Relaxed structures from a DFT study of the etch step (*O)3Si(OSi(CH3)3) + HCl(g) → (*O)2SiCl(OSi(CH3)3) + *OH (HCl breaking the Si-O back bond) on amorphous SiO2 with 2.1 OSiMe3 and 2.1 OH per nm²

They can include metastable forms, forms that only their symmetry keeps from distorting, and reference structures, such as a clean host or a free molecule. Many lattices were held, and may come from another functional. Learned potentials proposed many of the starting structures, and made any amorphous part.

A slab (9 C, 1 Cl, 37 H, 60 O and 32 Si atoms), relaxed in r2SCAN+rVV10 with the first 34 atoms held:
139
Lattice="12.0481 0 0 -0.1842 12.0409 0 0 0 27.5" pbc="T T F"
H 6.495 8.504 6
H 1.397 2.37 6.221
H 5.891 4.253 6.189
H 11.44 11.547 6.235
O 0.269 11.591 6.618
O 0.771 2.226 6.933
O 8.161 3.645 7.092
H 10.633 4.226 7.212
Si 6.606 3.958 7.436
Si 6.571 8.685 7.449
Si 0.771 0.764 7.654
O 7.192 10.182 7.743
H 2.94 4.14 7.884
Si 9.444 3.98 8.027
O 5.941 2.668 8.148
O 7.549 7.546 8.092
O 5.076 8.57 8.086
O 2.237 0.405 8.21
O 6.488 5.182 8.481
O 9.145 0.083 8.704
O 11.695 0.874 8.784
O 9.067 5.368 8.81
O 3.884 10.753 8.875
O 9.703 2.679 8.951
Si 7.654 6.183 8.968
Si 7.948 10.878 9
Si 3.326 0.06 9.347
Si 10.2 1.178 9.301
Si 4.285 9.267 9.312
O 8.806 9.659 9.647
O 2.968 8.441 9.835
O 6.863 11.426 10.101
O 5.329 9.28 10.562
O 2.308 11.819 10.685
Si 2.989 4.282 9.333
O 2.932 5.874 9.482
O 4.464 1.167 9.655
Si 5.347 2.52 9.657
O 4.373 3.756 9.984
O 1.796 3.536 10.145
O 7.38 6.406 10.553
Si 2.896 7.022 10.588
O 6.517 2.606 10.782
O 10.303 1.065 10.908
Si 9.195 9.501 11.212
O 1.512 6.919 11.382
O 11.684 3.232 11.481
O 4.243 6.972 11.504
O 10.643 10.114 11.494
O 9.002 3.17 11.747
Si 1.258 3.281 11.658
O 9.064 7.984 11.691
Si 7.072 11.473 11.707
Si 10.406 2.342 11.908
H 10.932 5.307 11.946
Si 5.026 8.352 11.891
Si 7.57 2.428 11.993
Si 7.752 7.076 11.981
Si 1.98 0.254 12.146
O 7.905 0.849 12.102
O 8.133 10.336 12.106
O 1.921 1.896 12.231
O 0.298 11.801 12.441
O 11.319 5.988 12.504
O 6.467 7.954 12.497
O 1.56 4.581 12.603
Si 0.874 6.085 12.619
O 5.801 11.267 12.686
O 3.985 9.142 12.837
Si 11.286 10.672 12.868
O 8.161 6.081 13.176
O 2.74 11.535 13.23
O 10.661 1.903 13.425
O 7.039 2.808 13.474
O -0.08 9.381 13.538
O 1.198 7.009 13.91
Si 3.313 10.161 13.902
O 10.175 11.365 13.854
Si 5.874 11.231 14.337
H 7.953 10.397 14.433
Si 10.213 0.818 14.532
H 4.167 3.051 14.504
Si 0.847 8.481 14.506
H 4.88 4.67 14.572
O 2.197 9.349 14.739
Si 7.235 1.906 14.831
Si 8.454 6.337 14.775
O 6.146 0.711 14.852
O 8.683 1.182 14.946
O 7.089 10.278 14.852
O 4.5 10.611 14.903
O 9.875 7.12 14.99
C 4.374 3.899 15.165
H 7.101 8.126 15.176
O 7.239 7.2 15.423
H 3.409 4.308 15.484
O 8.62 4.945 15.556
H 7.897 4.324 15.744
O 11.174 0.906 15.798
O 0.045 8.249 15.888
O 6.908 2.884 16.072
Si 10.917 7.177 16.236
Cl 11.798 5.346 16.473
Si 5.395 3.404 16.638
H 4.391 1.157 16.908
H 9.735 10.404 17.15
H 0.707 10.712 17.053
H 6.236 5.662 17.187
H 1.67 0.237 17.341
Si 11.253 0.447 17.396
H 8.686 11.784 17.526
C 4.618 1.998 17.57
O 10.217 7.644 17.588
C 0.651 11.635 17.639
C 5.748 4.852 17.737
C 9.656 11.323 17.741
H 3.682 2.322 18.037
H 7.201 7.715 18.037
H 4.813 5.251 18.145
H 10.185 2.53 18.175
H 11.941 2.681 18.197
H 8.872 4.983 18.234
H 5.277 1.634 18.364
C 11.113 1.997 18.408
H 6.388 4.573 18.578
H 0.801 11.364 18.689
H 9.653 11.026 18.795
C 7.75 8.058 18.918
H 7.833 9.147 18.854
Si 9.427 7.265 18.998
C 9.309 5.414 19.14
H 10.295 4.962 19.277
H 11.117 1.783 19.481
H 7.155 7.817 19.805
H 8.685 5.127 19.992
H 10.57 9.051 20.277
H 11.444 7.52 20.405
C 10.447 7.969 20.386
H 9.977 7.783 21.357

A slab (9 C, 1 Cl, 37 H, 60 O and 32 Si atoms), relaxed in r2SCAN+rVV10 with the first 34 atoms held:
139
Lattice="12.0481 0 0 -0.1842 12.0409 0 0 0 27.5" pbc="T T F"
H 6.495 8.504 6
H 1.397 2.37 6.221
H 5.891 4.253 6.189
H 11.44 11.547 6.235
O 0.269 11.591 6.618
O 0.771 2.226 6.933
O 8.161 3.645 7.092
H 10.633 4.226 7.212
Si 6.606 3.958 7.436
Si 6.571 8.685 7.449
Si 0.771 0.764 7.654
O 7.192 10.182 7.743
H 2.94 4.14 7.884
Si 9.444 3.98 8.027
O 5.941 2.668 8.148
O 7.549 7.546 8.092
O 5.076 8.57 8.086
O 2.237 0.405 8.21
O 6.488 5.182 8.481
O 9.145 0.083 8.704
O 11.695 0.874 8.784
O 9.067 5.368 8.81
O 3.884 10.753 8.875
O 9.703 2.679 8.951
Si 7.654 6.183 8.968
Si 7.948 10.878 9
Si 3.326 0.06 9.347
Si 10.2 1.178 9.301
Si 4.285 9.267 9.312
O 8.806 9.659 9.647
O 2.968 8.441 9.835
O 6.863 11.426 10.101
O 5.329 9.28 10.562
O 2.308 11.819 10.685
Si 3.005 4.29 9.33
O 2.97 5.883 9.463
O 4.461 1.167 9.653
Si 5.347 2.516 9.654
O 4.387 3.761 9.983
O 1.818 3.559 10.151
O 7.385 6.422 10.555
Si 2.9 7.019 10.578
O 6.513 2.585 10.778
O 10.273 1.057 10.909
Si 9.2 9.505 11.211
O 1.501 6.905 11.34
O 11.696 3.172 11.412
O 4.236 6.977 11.513
O 10.649 10.11 11.505
Si 1.242 3.284 11.645
O 8.983 3.17 11.726
O 9.089 7.977 11.711
Si 7.069 11.468 11.707
Si 10.396 2.363 11.882
Si 5.019 8.359 11.892
Si 7.566 2.423 11.988
Si 7.746 7.081 11.987
Si 1.987 0.269 12.145
O 7.89 0.841 12.126
O 8.13 10.326 12.102
O 1.93 1.908 12.229
O 11.302 5.915 12.4
H 10.72 6.685 12.386
O 6.467 7.966 12.495
O 0.31 11.797 12.455
O 1.493 4.585 12.609
Si 0.843 6.096 12.583
O 5.799 11.245 12.684
O 3.976 9.148 12.837
Si 11.277 10.691 12.881
O 8.159 6.105 13.196
O 2.756 11.556 13.228
O 10.647 1.94 13.409
O 7.028 2.822 13.463
O -0.126 9.389 13.579
O 10.157 11.4 13.843
O 1.21 7.04 13.857
Si 3.315 10.177 13.898
Si 5.878 11.23 14.334
H 4.13 2.826 14.434
Si 10.202 0.861 14.517
H 4.703 4.499 14.47
Si 0.852 8.487 14.499
H 7.972 10.439 14.478
O 2.185 9.378 14.731
O 6.148 0.714 14.834
Si 7.22 1.926 14.821
Si 8.44 6.349 14.801
O 7.097 10.287 14.86
O 4.506 10.609 14.904
O 8.677 1.223 14.954
O 9.894 7.093 14.983
C 4.256 3.704 15.076
H 7.128 8.174 15.191
H 3.256 4.039 15.373
O 7.257 7.25 15.445
O 8.58 4.959 15.587
O 11.172 0.94 15.779
H 7.845 4.357 15.792
O 0.08 8.184 15.886
O 6.846 2.896 16.058
Cl 11.869 5.219 16.237
Si 10.982 7.066 16.192
Si 5.29 3.334 16.578
H 4.413 1.042 16.93
H 9.84 10.313 17.047
H 0.767 10.815 17.012
H 5.996 5.659 17.096
H 8.686 11.631 17.316
H 1.635 0.357 17.412
Si 11.208 0.435 17.363
C 4.592 1.919 17.559
C 5.509 4.839 17.634
O 10.328 7.401 17.607
C 9.66 11.232 17.616
C 0.639 11.7 17.643
H 3.639 2.207 18.014
H 4.529 5.199 17.967
H 9.973 2.396 18.199
H 11.709 2.706 18.196
H 5.269 1.625 18.366
C 10.95 1.948 18.411
H 6.1 4.611 18.526
H 9.193 4.722 18.496
H 9.587 10.944 18.669
H 0.759 11.38 18.683
H 7.941 5.914 18.845
C 8.904 5.523 19.183
Si 10.172 6.877 19.176
H 0.109 5.391 19.262
H 10.99 1.719 19.48
H 0.541 7.055 19.681
C 11.822 6.283 19.798
H 8.68 8.763 19.75
H 8.769 5.091 20.179
C 9.604 8.346 20.162
H 10.361 9.135 20.161
H 11.764 6.033 20.862
H 9.413 8.068 21.203

A slab (9 C, 1 Cl, 37 H, 60 O and 32 Si atoms), relaxed in r2SCAN+rVV10 with the first 34 atoms held:
139
Lattice="12.0481 0 0 -0.1842 12.0409 0 0 0 27.5" pbc="T T F"
H 6.495 8.504 6
H 1.397 2.37 6.221
H 5.891 4.253 6.189
H 11.44 11.547 6.236
O 0.269 11.59 6.618
O 0.771 2.226 6.933
O 8.161 3.645 7.092
H 10.634 4.226 7.212
Si 6.606 3.958 7.436
Si 6.571 8.685 7.449
Si 0.771 0.764 7.654
O 7.192 10.182 7.744
H 2.94 4.14 7.884
Si 9.444 3.98 8.027
O 5.941 2.668 8.148
O 7.549 7.546 8.092
O 5.076 8.57 8.086
O 2.237 0.405 8.21
O 6.488 5.182 8.481
O 9.145 0.083 8.704
O 11.695 0.874 8.784
O 9.067 5.368 8.81
O 3.884 10.753 8.875
O 9.703 2.679 8.951
Si 7.654 6.183 8.968
Si 7.948 10.878 9
Si 3.326 0.06 9.346
Si 10.2 1.178 9.301
Si 4.285 9.267 9.312
O 8.806 9.659 9.647
O 2.968 8.441 9.835
O 6.863 11.426 10.101
O 5.329 9.28 10.562
O 2.308 11.819 10.685
Si 2.992 4.285 9.333
O 2.921 5.876 9.488
O 4.458 1.171 9.654
Si 5.343 2.522 9.655
O 4.383 3.768 9.979
O 1.814 3.534 10.15
O 7.386 6.424 10.553
Si 2.9 7.024 10.593
O 6.505 2.593 10.785
O 10.27 1.056 10.908
Si 9.201 9.506 11.21
O 11.695 3.168 11.426
O 1.527 6.947 11.406
O 4.256 6.969 11.496
O 10.649 10.116 11.49
Si 1.243 3.278 11.65
O 8.98 3.166 11.736
O 9.093 7.979 11.712
Si 7.067 11.465 11.708
Si 10.393 2.357 11.887
Si 5.028 8.353 11.889
Si 7.559 2.421 11.994
Si 7.752 7.08 11.983
Si 1.991 0.265 12.147
O 7.885 0.84 12.122
O 8.132 10.327 12.103
O 1.933 1.904 12.238
O 11.31 5.91 12.377
H 10.723 6.674 12.419
O 6.475 7.966 12.496
O 0.314 11.795 12.452
O 1.5 4.587 12.604
Si 0.845 6.096 12.607
O 5.8 11.241 12.69
O 3.979 9.132 12.835
Si 11.289 10.679 12.867
O 8.166 6.092 13.183
O 2.758 11.543 13.228
O 10.643 1.922 13.41
O 7.022 2.807 13.474
O -0.107 9.366 13.533
O 10.176 11.376 13.845
O 1.166 7.006 13.921
Si 3.314 10.161 13.894
Si 5.875 11.22 14.34
Si 10.204 0.836 14.512
Si 0.838 8.487 14.508
H 7.968 10.428 14.466
H 4.456 4.153 14.662
O 2.184 9.361 14.726
Si 7.223 1.901 14.825
Si 8.459 6.343 14.782
O 6.138 0.701 14.854
O 8.67 1.176 14.938
H 3.99 2.461 14.896
O 7.098 10.279 14.862
O 4.504 10.59 14.904
O 9.92 7.075 14.951
H 7.152 8.18 15.163
C 4.15 3.414 15.41
O 7.283 7.257 15.425
O 8.593 4.963 15.587
O 11.159 0.927 15.784
H 3.183 3.738 15.81
H 7.865 4.344 15.764
O 0.038 8.269 15.896
O 6.904 2.876 16.072
Si 10.918 7.186 16.235
Cl 11.828 5.382 16.544
Si 5.409 3.263 16.771
H 5.957 5.675 16.938
H 8.906 11.252 17.243
Si 11.04 0.724 17.431
H 4.818 0.954 17.433
H 10.398 10.314 17.413
O 10.155 7.664 17.545
C 5.668 4.882 17.636
H 1.059 11.766 17.591
H 9.146 2.281 17.731
H 1.31 1.483 17.775
C 9.877 11.215 17.751
H 10.683 3.129 17.87
C 0.74 0.587 18.04
C 4.988 1.898 17.959
H 7.12 7.698 18.026
C 10.163 2.204 18.129
H 4.742 5.199 18.127
H 6.444 4.809 18.404
H 8.884 5.045 18.366
H 4.079 2.135 18.519
H 5.794 1.744 18.682
H 7.748 9.224 18.655
C 7.683 8.149 18.847
H 9.674 11.098 18.82
Si 9.37 7.388 18.981
H 0.784 0.471 19.127
H 10.091 2.152 19.22
C 9.276 5.551 19.253
H 10.263 5.129 19.46
H 7.113 8.005 19.771
H 8.625 5.31 20.1
H 10.508 9.267 20.131
C 10.385 8.197 20.316
H 11.382 7.751 20.372
H 9.912 8.078 21.296
